Relaxed structures from a DFT study of these cases:
- the reaction Hf(OCH3)2* + CH3OH(g) → Hf(OCH3)3* + H* (on O) at a top Hf atom (originally bonded to 6 O) on bare monoclinic HfO2(-111)
- a top Hf atom (originally bonded to 6 O) carrying 3 OCH3 (the surface has 3 H on its O atoms) on bare monoclinic HfO2(-111)
- a top Hf atom (originally bonded to 6 O) carrying 2 OCH3 (the surface has 2 H on its O atoms) on bare monoclinic HfO2(-111)

They can include metastable forms and reference structures, such as a clean host or a free molecule. Learned potentials proposed many of the starting structures, and made any amorphous part.

A slab (C3H12Hf36O75), relaxed in r2SCAN+rVV10 with the first 36 atoms held:
126
Lattice="11.8704 0 0 -4.9449 11.0328 0 0 0 27.5" pbc="T T F"
O 7.925 3.174 6
O 2.319 6.852 6
O -3.286 10.529 6
O 10.59 0.415 6.448
O 4.985 4.093 6.448
O -0.62 7.771 6.448
O 4.385 0.5 6.553
O -1.22 4.177 6.553
O 5.045 7.855 6.553
O 8.164 0.628 6.949
Hf 9.442 2.306 6.904
O 2.559 4.306 6.949
Hf 3.837 5.984 6.904
O -3.046 7.983 6.949
Hf -1.768 9.662 6.904
O 1.771 1.988 7.136
O 8.036 5.665 7.136
O 2.431 9.343 7.136
Hf 3.791 2.556 7.16
Hf -1.815 6.234 7.16
Hf 4.451 9.911 7.16
Hf 6.25 0.095 7.445
Hf 0.579 0.316 7.425
Hf 0.645 3.773 7.445
Hf 6.844 3.994 7.425
Hf 6.91 7.45 7.445
Hf 1.239 7.671 7.425
O 5.826 2.099 7.943
O 0.221 5.776 7.943
O 6.486 9.454 7.943
O -0.571 2.208 8.154
O 5.695 5.886 8.154
O 0.089 9.564 8.154
O 8.513 3.061 8.492
O 2.908 6.738 8.492
O -2.697 10.416 8.492
O 3.725 2.89 9.135
O -1.876 6.567 9.127
O 4.389 10.216 9.136
O 6.632 0.158 9.498
O 1.027 3.844 9.494
O 7.3 7.537 9.499
O 0.225 0.26 9.713
O 0.896 7.634 9.721
O 6.502 3.937 9.753
Hf 5.48 2.026 10.03
Hf 6.146 9.359 10.03
Hf -0.126 5.717 10.074
O 4.211 0.44 10.221
Hf -0.284 2.232 10.24
O 4.883 7.771 10.231
O -1.374 4.095 10.265
Hf 6.001 5.913 10.276
Hf 0.358 9.591 10.27
O 9.622 1.652 10.522
Hf 8.544 3.524 10.527
Hf 2.934 7.162 10.492
Hf -2.691 10.919 10.484
O 4.062 5.333 10.567
O -1.586 9.074 10.556
Hf 8.379 0.08 10.736
Hf 2.747 3.772 10.759
Hf -2.81 7.444 10.754
O 1.707 1.866 11.075
O 8.076 5.515 11.06
O 2.429 9.161 11.074
O 7.186 1.868 11.288
O 1.643 5.6 11.252
O -3.994 9.303 11.29
O -1.073 6.683 11.603
O 5.194 10.237 11.648
O 4.504 2.876 11.65
O -0.388 2.468 12.31
O 6.061 6.357 12.278
O 0.402 10.043 12.317
H -1.2 2.887 12.647
O 8.762 3.473 12.616
O 3.232 7.225 12.641
O -2.395 10.953 12.601
O 3.116 11.016 12.829
O 2.41 3.691 12.856
O -3.154 7.402 12.864
Hf 2.168 9.044 13.211
Hf 7.584 1.997 13.341
Hf 7.773 5.393 13.33
Hf -3.606 9.388 13.337
Hf 1.329 1.845 13.421
O 0.017 5.176 13.448
Hf 2.004 5.677 13.471
Hf 4.469 3.227 13.607
O 0.902 7.531 13.633
Hf 5.147 10.482 13.628
O 6.48 3.763 13.655
Hf -1.155 7 13.678
O 0.226 0.109 13.799
O 6.365 8.795 13.816
Hf -0.634 10.876 13.791
O 5.686 1.435 13.883
Hf 5.149 7.054 13.87
O 4.013 5.235 14.158
O 3.252 1.667 14.32
O -2.308 5.41 14.296
O 3.92 8.989 14.338
O -1.733 9.096 14.263
O 9.26 1.269 14.54
O 6.671 6.238 14.771
O 0.459 2.749 14.884
O 1.028 9.963 14.853
H 9.718 1.889 15.156
Hf -0.535 4.455 15.217
H 1.534 10.527 15.445
O 1.55 5.155 15.498
O -0.725 6.54 15.79
H 7.907 2.987 16.148
O 9.939 3.397 16.231
H 1.061 7.487 16.301
H 2.472 3.534 16.398
C 2.36 4.617 16.53
H 8.312 4.683 16.451
H 3.345 5.086 16.527
C 8.627 3.654 16.656
C 0.037 7.356 16.66
H -0.429 8.342 16.73
H 1.892 4.799 17.504
H 8.526 3.457 17.729
H 0.066 6.909 17.658

A slab (C3H12Hf36O75), relaxed in r2SCAN+rVV10 with the first 36 atoms held:
126
Lattice="11.8704 0 0 -4.9449 11.0328 0 0 0 27.5" pbc="T T F"
O 7.925 3.174 6
O 2.319 6.852 6
O -3.286 10.529 6
O 10.59 0.415 6.448
O 4.985 4.093 6.448
O -0.62 7.771 6.448
O 4.385 0.5 6.553
O -1.22 4.177 6.553
O 5.045 7.855 6.553
O 8.164 0.628 6.949
Hf 9.442 2.306 6.904
O 2.559 4.306 6.949
Hf 3.837 5.984 6.904
O -3.046 7.983 6.949
Hf -1.768 9.662 6.904
O 1.771 1.988 7.136
O 8.036 5.665 7.136
O 2.431 9.343 7.136
Hf 3.791 2.556 7.16
Hf -1.815 6.234 7.16
Hf 4.451 9.911 7.16
Hf 6.25 0.095 7.445
Hf 0.579 0.316 7.425
Hf 0.645 3.773 7.445
Hf 6.844 3.994 7.425
Hf 6.91 7.45 7.445
Hf 1.239 7.671 7.425
O 5.826 2.099 7.943
O 0.221 5.776 7.943
O 6.486 9.454 7.943
O -0.571 2.208 8.154
O 5.695 5.886 8.154
O 0.089 9.564 8.154
O 8.513 3.061 8.492
O 2.908 6.738 8.492
O -2.697 10.416 8.492
O 3.753 2.925 9.109
O -1.88 6.574 9.133
O 4.392 10.253 9.135
O 6.648 0.172 9.501
O 1.029 3.877 9.501
O 7.305 7.535 9.507
O 6.494 3.954 9.734
O 0.9 7.645 9.722
O 0.216 0.271 9.751
Hf 5.505 2.017 10.028
Hf -0.127 5.714 10.011
Hf 6.164 9.389 10.042
O 4.215 0.423 10.15
O -1.384 4.109 10.209
O 4.879 7.782 10.171
Hf 5.992 5.926 10.293
Hf 0.355 9.626 10.298
Hf -0.297 2.278 10.353
Hf 8.536 3.526 10.5
Hf 2.942 7.223 10.463
Hf -2.687 10.873 10.465
O 9.651 1.669 10.586
O 4.058 5.361 10.623
O -1.565 9.032 10.562
Hf 2.772 3.776 10.693
Hf 8.376 0.109 10.75
Hf -2.854 7.469 10.78
O 1.778 1.847 10.996
O 8.043 5.515 11.068
O 2.414 9.196 11.073
O 7.236 1.926 11.267
O 1.623 5.644 11.268
O -3.978 9.289 11.303
O 4.424 2.779 11.579
O -1.067 6.589 11.605
O 5.138 10.186 11.644
O 6.067 6.529 12.303
O 0.43 10.14 12.341
O -0.225 2.696 12.38
O -2.32 10.951 12.547
O 8.911 3.591 12.598
O 3.262 7.299 12.59
O 2.457 3.717 12.786
O 8.026 0.03 12.86
O -3.201 7.364 12.861
Hf 1.461 1.738 13.149
O 6.353 3.906 13.055
Hf 2.14 9.138 13.21
Hf 7.789 5.343 13.257
Hf 2.015 5.677 13.314
O 0.227 0.118 13.425
Hf 7.63 2.065 13.406
Hf 4.493 3.278 13.501
Hf -1.049 6.891 13.548
Hf -3.514 9.391 13.478
Hf 5.175 10.604 13.593
O 0.987 7.498 13.703
Hf 5.036 7.22 13.802
O 5.726 1.551 13.943
O 0.169 5.118 13.908
O -1.457 8.845 13.942
Hf -0.7 10.889 13.906
O 6.429 8.819 14.032
O 9.638 1.491 14.157
O 3.286 1.746 14.209
Hf -1.334 3.506 14.197
O 3.913 5.349 14.195
O -2.288 5.468 14.265
O 3.933 9.029 14.289
O 0.588 2.522 14.849
O 8.047 3.489 14.895
O 6.576 6.162 14.873
O 1.014 9.996 14.897
O -2.628 10.461 15.164
H 0.811 9.28 15.507
H 1.853 0.172 15.563
H 7.062 6.599 15.577
C 1.196 2.83 16.091
H 2.164 2.328 16.164
C 7.606 3.484 16.23
O -1.337 3.748 16.151
H 1.362 3.911 16.177
H 6.508 3.451 16.277
H 7.942 4.389 16.743
H -1.849 5.664 16.724
H 8.011 2.621 16.77
H 0.546 2.528 16.912
C -1.307 4.772 17.08
H -0.274 5.084 17.307
H -1.766 4.459 18.027

A slab (C3H12Hf36O75), relaxed in r2SCAN+rVV10 with the first 36 atoms held:
126
Lattice="11.8704 0 0 -4.9449 11.0328 0 0 0 27.5" pbc="T T F"
O 7.925 3.174 6
O 2.319 6.852 6
O -3.286 10.529 6
O 10.59 0.415 6.448
O 4.985 4.093 6.448
O -0.62 7.771 6.448
O 4.385 0.5 6.553
O -1.22 4.177 6.553
O 5.045 7.855 6.553
O 8.164 0.628 6.949
Hf 9.442 2.306 6.904
O 2.559 4.306 6.949
Hf 3.837 5.984 6.904
O -3.046 7.983 6.949
Hf -1.768 9.662 6.904
O 1.771 1.988 7.136
O 8.036 5.665 7.136
O 2.431 9.343 7.136
Hf 3.791 2.556 7.16
Hf -1.815 6.234 7.16
Hf 4.451 9.911 7.16
Hf 6.25 0.095 7.445
Hf 0.579 0.316 7.425
Hf 0.645 3.773 7.445
Hf 6.844 3.994 7.425
Hf 6.91 7.45 7.445
Hf 1.239 7.671 7.425
O 5.826 2.099 7.943
O 0.221 5.776 7.943
O 6.486 9.454 7.943
O -0.571 2.208 8.154
O 5.695 5.886 8.154
O 0.089 9.564 8.154
O 8.513 3.061 8.492
O 2.908 6.738 8.492
O -2.697 10.416 8.492
O 3.731 2.889 9.119
O -1.878 6.555 9.138
O 4.387 10.272 9.115
O 6.632 0.159 9.494
O 1.02 3.862 9.502
O 7.308 7.495 9.498
O 0.224 0.283 9.735
O 6.508 3.952 9.728
O 0.907 7.633 9.724
Hf 5.501 2.017 10.039
Hf -0.135 5.709 10.025
Hf 6.169 9.376 10.018
O 4.889 7.778 10.171
O 4.225 0.426 10.253
Hf -0.281 2.264 10.339
O -1.388 4.105 10.276
Hf 5.994 5.909 10.269
Hf 0.37 9.599 10.275
Hf 8.529 3.493 10.535
O 4.034 5.369 10.545
Hf 2.953 7.218 10.464
O -1.563 9.025 10.537
Hf -2.697 10.851 10.477
O 9.666 1.67 10.602
Hf 8.363 0.121 10.737
Hf 2.772 3.783 10.705
Hf -2.851 7.467 10.776
O 1.791 1.827 11.039
O 8.06 5.476 11.119
O 2.444 9.202 11.072
O 7.23 1.928 11.245
O -3.98 9.282 11.223
O 1.616 5.614 11.274
O 4.507 2.955 11.58
O -1.041 6.625 11.628
O 5.108 10.172 11.565
O 5.999 6.357 12.281
O 0.413 9.959 12.319
O -0.216 2.713 12.377
O 3.243 7.252 12.583
O -2.343 10.905 12.615
O 8.856 3.44 12.801
O 2.438 3.685 12.805
O -3.163 7.435 12.849
O 8.09 0.041 12.875
Hf 1.456 1.711 13.192
Hf 2.176 9.078 13.226
O 0.182 0.129 13.292
Hf 7.681 5.452 13.331
Hf 2.027 5.682 13.318
O 5.589 1.417 13.481
Hf 4.455 3.22 13.543
Hf -3.568 9.392 13.535
Hf 5.189 10.467 13.5
Hf 7.54 1.976 13.575
O 6.441 3.797 13.607
Hf -1.073 6.979 13.576
O 0.976 7.504 13.703
O 6.343 8.782 13.727
Hf -0.599 10.849 13.792
Hf 5.09 7.114 13.874
Hf -1.236 3.636 14.033
O 0.152 5.18 13.951
O 3.861 5.29 14.22
O -2.306 5.486 14.187
O -1.495 8.92 14.157
O 3.273 1.686 14.29
O 3.926 8.975 14.313
O 9.785 1.414 14.376
O 0.524 2.578 14.839
O 6.623 6.281 14.778
O 1.11 10.096 14.851
H 1.604 10.801 15.314
O -3.514 10.168 15.398
O 7.265 1.612 15.527
H 11.084 0.378 15.653
C 10.073 0.822 15.664
H 9.313 0.068 15.916
O 10.003 3.573 15.932
H -2.93 9.754 16.038
C 1.076 2.759 16.134
H 1.801 3.583 16.131
H 7.892 1.924 16.185
H 10.076 1.591 16.434
H 1.586 1.847 16.451
H 8.791 5.082 16.672
H 0.274 2.999 16.835
C 9.744 4.58 16.874
H -1.341 5.349 16.875
H 9.702 4.149 17.882

A slab (C3H12Hf36O75), relaxed in r2SCAN+rVV10 with the first 36 atoms held:
126
Lattice="11.8704 0 0 -4.9449 11.0328 0 0 0 27.5" pbc="T T F"
O 7.925 3.174 6
O 2.319 6.852 6
O -3.286 10.529 6
O 10.59 0.415 6.448
O 4.985 4.093 6.448
O -0.62 7.771 6.448
O 4.385 0.5 6.553
O -1.22 4.177 6.553
O 5.045 7.855 6.553
O 8.164 0.628 6.949
Hf 9.442 2.306 6.904
O 2.559 4.306 6.949
Hf 3.837 5.984 6.904
O -3.046 7.983 6.949
Hf -1.768 9.662 6.904
O 1.771 1.988 7.136
O 8.036 5.665 7.136
O 2.431 9.343 7.136
Hf 3.791 2.556 7.16
Hf -1.815 6.234 7.16
Hf 4.451 9.911 7.16
Hf 6.25 0.095 7.445
Hf 0.579 0.316 7.425
Hf 0.645 3.773 7.445
Hf 6.844 3.994 7.425
Hf 6.91 7.45 7.445
Hf 1.239 7.671 7.425
O 5.826 2.099 7.943
O 0.221 5.776 7.943
O 6.486 9.454 7.943
O -0.571 2.208 8.154
O 5.695 5.886 8.154
O 0.089 9.564 8.154
O 8.513 3.061 8.492
O 2.908 6.738 8.492
O -2.697 10.416 8.492
O 3.744 2.902 9.118
O -1.87 6.573 9.131
O 4.383 10.249 9.131
O 6.639 0.171 9.499
O 1.031 3.861 9.505
O 7.298 7.536 9.498
O 0.223 0.273 9.738
O 6.487 3.945 9.741
O 0.906 7.635 9.72
Hf 5.501 2.017 10.035
Hf -0.123 5.705 10.023
Hf 6.15 9.394 10.037
O 4.215 0.415 10.183
O -1.379 4.115 10.227
O 4.88 7.786 10.207
Hf 5.999 5.916 10.289
Hf 0.368 9.603 10.261
Hf -0.301 2.268 10.352
Hf 8.531 3.542 10.515
Hf 2.949 7.202 10.47
Hf -2.686 10.863 10.473
O 9.636 1.687 10.555
O 4.048 5.342 10.6
O -1.558 9.033 10.572
Hf 8.374 0.126 10.749
Hf 2.768 3.755 10.711
Hf -2.853 7.452 10.753
O 1.773 1.817 11.03
O 8.047 5.529 11.057
O 2.437 9.185 11.067
O 7.228 1.927 11.279
O 1.62 5.62 11.275
O -3.989 9.287 11.284
O 4.42 2.768 11.605
O -1.043 6.62 11.615
O 5.169 10.297 11.618
O 6.035 6.42 12.28
O 0.452 10.11 12.296
O -0.25 2.638 12.385
O 8.892 3.589 12.601
O 3.222 7.267 12.609
O -2.379 10.901 12.617
O 2.424 3.678 12.805
O -3.146 7.394 12.824
O 8.019 0.021 12.859
O 6.327 3.867 13.141
Hf 1.429 1.712 13.198
Hf 2.189 9.098 13.213
Hf 1.987 5.655 13.325
Hf 7.645 2.082 13.42
Hf 7.702 5.378 13.354
Hf -3.603 9.317 13.448
Hf 4.457 3.25 13.542
Hf -1.076 6.944 13.563
O 6.29 8.799 13.641
Hf 5.14 10.593 13.588
O 0.265 0.08 13.729
O 0.956 7.514 13.738
O 0.108 5.142 13.85
Hf 5.076 7.154 13.82
Hf -0.579 10.9 13.785
O 5.73 1.516 13.925
O 9.616 1.506 14.176
Hf -1.372 3.539 14.19
O 3.864 5.272 14.206
O -1.561 9.02 14.215
O 3.269 1.653 14.262
O -2.296 5.53 14.257
O 3.916 9.038 14.328
O 0.537 2.562 14.844
O 6.626 6.333 14.811
O 8.089 3.543 14.901
O 1.028 9.991 14.872
H 7.452 7.538 15.344
H 0.769 9.249 15.428
O 8.011 8.397 15.484
H -3.03 8.15 15.906
H 1.578 1.324 16.131
C 0.696 1.971 16.125
O -1.34 3.832 16.145
C 7.657 3.596 16.244
H 6.56 3.639 16.287
H -0.186 1.38 16.385
H -1.356 5.831 16.649
H 8.054 4.493 16.724
H 8.011 2.721 16.797
H 0.826 2.745 16.883
C -0.892 4.868 16.938
H 0.201 5.005 16.872
H -1.142 4.693 17.993
